Relaxed structures from a DFT study of an O vacancy in a stack of amorphous Al2O3 between TaN(001) electrodes with 4.8 more O per nm²

They can include metastable forms and reference structures, such as a clean host or a free molecule. Learned potentials proposed many of the starting structures, and made any amorphous part.

A periodic cell (Al74N65O122Ta65), relaxed in HSE06:
326
Lattice="11.2093 0 0 0 11.2093 0 0.498 0.6534 28.3626" pbc="T T T"
N 0.636 0.173 0.106
Ta 2.834 0.623 0.126
N 2.338 2.77 0.121
N 6.633 3.672 0.122
N 10.798 4.543 0.068
N 3.866 5.366 0.088
N 8.271 6.149 0.077
N 5.543 7.975 0.062
Ta 7.722 8.337 0.094
Ta 0.958 9.148 0.117
Ta 5.262 10.199 0.113
N 9.148 1.928 0.154
N 3.102 9.678 0.171
N 7.41 10.565 0.197
Ta 9.664 10.942 0.228
N 5.925 5.843 2.03
Ta 1.284 7.24 2.016
Ta 4.881 0.938 2.134
N 0.274 2.357 2.119
N 4.55 3.184 2.115
N 1.666 5.04 2.054
Ta 10.059 8.871 2.148
Ta 0.326 0.251 2.195
N 7.041 1.558 2.231
Ta 3.786 5.265 2.239
N 10.358 6.653 2.222
N 3.537 7.449 2.174
Ta 5.8 7.943 2.194
N 2.649 0.649 2.274
Ta 9.286 1.908 2.325
Ta 2.389 2.921 2.32
Ta 6.571 3.842 2.277
N 8.724 4.06 2.285
Ta 10.893 4.383 2.287
Ta 8.131 6.18 2.298
N 7.97 8.402 2.332
Ta 2.968 9.513 2.345
N 5.105 9.967 2.313
N 0.888 9.396 2.408
Ta 7.255 10.521 2.36
N 9.417 10.947 2.443
Ta 1.871 4.91 4.243
Ta 11.16 2.306 4.312
Ta 6.192 5.778 4.254
N 1.342 7.016 4.262
N 0.645 0.173 4.44
Ta 2.738 0.812 4.381
N 4.863 1.023 4.444
Ta 6.974 1.354 4.446
Ta 4.264 3.145 4.364
N 6.463 3.547 4.422
N 10.809 4.534 4.442
Ta 3.4 7.602 4.395
N 9.998 8.87 4.426
N 3.205 9.84 4.438
N 8.996 2.042 4.469
N 2.05 2.816 4.517
N 4.01 5.397 4.453
N 8.359 6.367 4.469
N 5.571 7.904 4.474
Ta 7.691 8.404 4.45
Ta 5.405 10.1 4.457
N 7.62 10.509 4.47
Ta 8.564 4.208 4.603
Ta 1.044 9.194 4.591
Ta 9.691 11.105 4.588
Ta 10.481 6.737 4.661
N 4.479 3.092 6.546
N 1.833 5.103 6.469
Ta 2.921 9.577 6.526
N 2.633 0.633 6.642
N 7.078 1.572 6.575
Ta 9.27 1.739 6.621
N 0.117 2.416 6.594
Ta 6.65 3.785 6.584
N 6.013 5.839 6.579
Ta 8.153 6.068 6.64
Ta 1.209 7.174 6.567
N 3.467 7.456 6.621
Ta 10.087 8.653 6.61
Ta 7.221 10.542 6.572
Ta 0.359 0.238 6.653
Ta 2.233 2.939 6.68
N 8.857 3.945 6.697
Ta 11.035 4.526 6.658
Ta 3.9 5.159 6.675
N 7.865 8.352 6.698
N 5.057 10.082 6.671
N 9.422 10.748 6.673
Ta 4.928 1.009 6.769
N 10.291 6.528 6.85
Ta 5.659 8.003 6.778
N 0.866 9.35 6.851
Ta 6.804 1.444 8.738
N 9.104 1.875 8.747
Ta 1.775 4.783 8.718
N 1.387 7.009 8.737
N 3.007 9.61 8.711
N 7.341 10.526 8.703
Ta 9.69 11.054 8.743
N 2.253 2.704 8.846
Ta 4.478 3.186 8.768
N 6.544 3.626 8.822
Ta 8.621 4.035 8.841
N 10.817 4.443 8.761
N 4.054 5.339 8.796
N 8.143 6.188 8.841
N 9.954 8.796 8.785
Ta 2.481 0.665 8.912
N 4.682 0.908 8.931
Ta 11.313 2.329 8.949
Ta 3.608 7.52 8.884
Ta 5.21 9.886 8.879
N 0.5 11.336 8.877
Ta 10.48 6.685 9.012
Ta 7.705 8.402 8.984
N 5.71 7.742 9.073
Ta 0.88 9.043 9.11
Ta 6.098 5.643 9.383
O 8.78 3.918 10.723
O 3.374 7.319 10.703
O 2.753 0.661 10.83
O 6.61 1.305 10.751
O 11.288 2.272 10.803
O 4.217 2.925 10.786
O 8.006 8.76 10.804
Al 4.7 0.995 10.937
O 1.784 4.808 10.861
O 10.568 6.376 10.87
O 0.847 9.182 10.903
O 4.952 10.238 10.894
O 9.691 11.136 10.857
O 6.145 5.314 11.166
Al 2.884 3.677 11.734
Al 8.894 9.857 11.807
Al 10.634 1.065 11.869
Al 0.66 5.802 11.862
Al 7.701 1.562 12.101
Al 9.575 3.902 12.256
Al 3.256 6.778 12.335
Al 4.248 9.599 12.387
O 9.353 2.136 12.578
Al 2.452 0.708 12.72
O 4.427 0.934 12.723
Al 6.683 4.639 12.745
O 1.507 7.173 12.674
Al 0.924 9.08 12.692
O 3.451 5.051 12.816
O 10.177 9.193 12.817
O 2.582 9.96 12.766
O 7.937 11.097 12.773
O 2.166 2.548 12.866
O 6.616 2.804 12.855
O 11.166 4.486 12.939
O 4.478 7.873 12.915
O 0.572 0.303 12.985
O 8.415 4.885 13.149
O 7.057 7.135 13.214
Al 5.432 1.887 13.833
Al 5.939 8.249 13.914
Al 8.403 6.436 14.013
O 5.149 9.91 13.979
O 5.716 4.895 14.21
Al 0.683 3.599 14.369
Al 3.944 4.546 14.484
O 9.992 7.091 14.483
Al 9.951 8.98 14.585
O 7.966 9.154 14.623
Al 7.962 10.992 14.556
O 0.608 9.246 14.655
O 2.658 0.406 14.764
O 6.632 0.993 14.829
O 4.255 2.746 14.801
Al 0.454 11.459 14.87
O 0.765 2.008 15.042
O 9.757 11.078 14.981
O 2.243 4.105 15.169
Al 3.892 10.376 15.189
Al 2.608 2.156 15.448
O 10.623 4.24 15.605
O 3.959 6.05 15.604
Al 6.023 5.963 15.594
O 7.799 6.127 15.607
O 5.753 7.794 15.634
Al 10.747 6.001 15.693
O 1.234 6.51 15.805
O 3.143 8.852 15.8
Al 1.474 8.302 15.899
Al 7.798 8.901 16.393
O 9.655 9.059 16.529
Al 6.327 0.725 16.573
Al 4.232 7.712 16.649
O 7.691 10.728 16.596
O 4.805 11.019 16.602
Al 2.539 5.305 16.654
O 0.4 11.143 16.685
Al 9.769 11.065 16.918
Al 9.78 3.481 17.06
O 2.538 1.872 17.222
O 8.153 4.063 17.166
O 9.896 6.358 17.181
O 9.697 1.728 17.301
O 6.082 5.457 17.286
O 3.948 4.237 17.377
O 6.267 2.074 17.543
Al 8.069 5.915 17.469
O 7.565 7.722 17.639
O 0.871 8.351 17.566
O 1.517 4.303 17.792
Al 10.363 7.941 17.75
Al 1.561 0.516 17.912
Al 6.537 3.715 17.863
O 3.159 6.806 17.891
O 4.952 8.776 17.988
Al 4.307 10.432 18.272
Al 2.951 3.228 18.418
O 2.617 10.457 18.357
Al 4.634 5.356 18.687
O 10.248 3.938 18.769
O 9.608 10.909 18.777
Al 1.852 7.616 18.897
Al 6.339 8.076 18.86
Al 10.021 1.443 19.038
Al 0.616 4.638 19.233
O 0.577 1.31 19.256
O 8.062 5.536 19.288
O 9.887 8.224 19.347
O 5.813 4.151 19.422
O 0.612 6.397 19.392
O 5.582 6.699 19.562
O 3.261 4.669 19.723
O 7.254 9.307 19.657
O 5.103 11.158 19.671
O 3.089 2.021 19.88
Al 9.011 9.679 20.024
Al 9.034 4.296 20.176
O 9.214 2.316 20.378
Al 6.59 5.495 20.518
O 1.58 8.399 20.46
Al 1.426 2.218 20.561
Al 11.045 7.637 20.62
Al 6.445 10.507 20.755
Al 4.361 1.163 21
O 8.17 10.981 21.069
O 10.074 5.364 21.297
O 7.615 4.273 21.379
Al 3.664 4.361 21.386
O 10.001 9.038 21.492
Al 8.701 1.282 21.717
O 4.955 5.523 21.713
O 5.911 0.661 21.843
O 7.667 6.857 21.838
O 5.872 9.155 21.872
Al 0.587 4.98 22.05
O 3.525 11.067 21.987
O 4.237 2.801 22.076
O 0.578 6.869 22.131
O 1.373 1.467 22.156
Al 1.758 8.216 22.335
O 2.342 4.916 22.52
O 10.14 0.609 22.55
Al 9.056 6.12 22.608
O 3.53 8.159 22.616
O 1.074 9.872 22.669
Al 4.456 9.75 22.814
Al 10.52 10.083 22.754
O 7.696 2.075 22.941
O 11.117 3.565 22.932
Al 6.863 8.022 22.854
Al 7.428 3.803 23.037
Al 4.373 6.611 22.955
Al 2.097 11.253 23.001
Al 11.18 1.863 23.3
Al 6.489 0.797 23.521
O 8.754 4.745 23.71
Al 4.527 3.05 23.835
O 5.82 7.018 23.849
O 9.778 7.17 23.889
O 5.974 4.129 23.975
O 7.781 8.838 24.084
O 5.599 10.354 24.09
O 5.119 1.529 24.424
O 3.867 5.701 24.388
O 1.577 7.862 24.352
O 3.168 10.346 24.368
O 1.057 0.829 24.531
Al 2.294 4.911 24.543
O 0.473 5.263 24.531
O 10.328 9.789 24.5
O 9.975 2.32 24.628
O 2.869 3.177 24.562
Al 10.207 4.097 24.558
O 7.77 11.453 24.69
Al 11.329 6.964 24.752
Al 5.537 5.551 25.099
Al 9.22 8.434 25.111
Al 6.987 9.954 25.293
Al 4.495 11.318 25.339
Al 2.484 8.97 25.366
Al 8.865 1.327 25.538
Al 2.061 2 25.583
Al 11.292 10.797 25.578
O 9.557 4.558 26.238
O 10.551 7.578 26.241
O 2.239 5.356 26.339
O 3.286 1.042 26.387
O 5.007 4.196 26.362
O 6.495 6.36 26.366
O 3.791 8.389 26.352
O 8.175 9.14 26.446
O 1.346 9.901 26.371
O 7.748 2.2 26.529
O 0.853 2.842 26.467
O 5.735 10.683 26.474
O 10.081 11.64 26.488
Ta 9.34 4.625 28.01
Ta 4.943 3.853 28.13
Ta 2.228 5.538 28.127
N 5.369 1.765 28.223
Ta 6.684 6.559 28.184
N 1.767 7.624 28.153
Ta 3.846 8.185 28.239
Ta 7.399 2.135 28.342
Ta 0.537 3.006 28.315
Ta 10.873 7.516 28.319
N 10.411 9.511 28.335
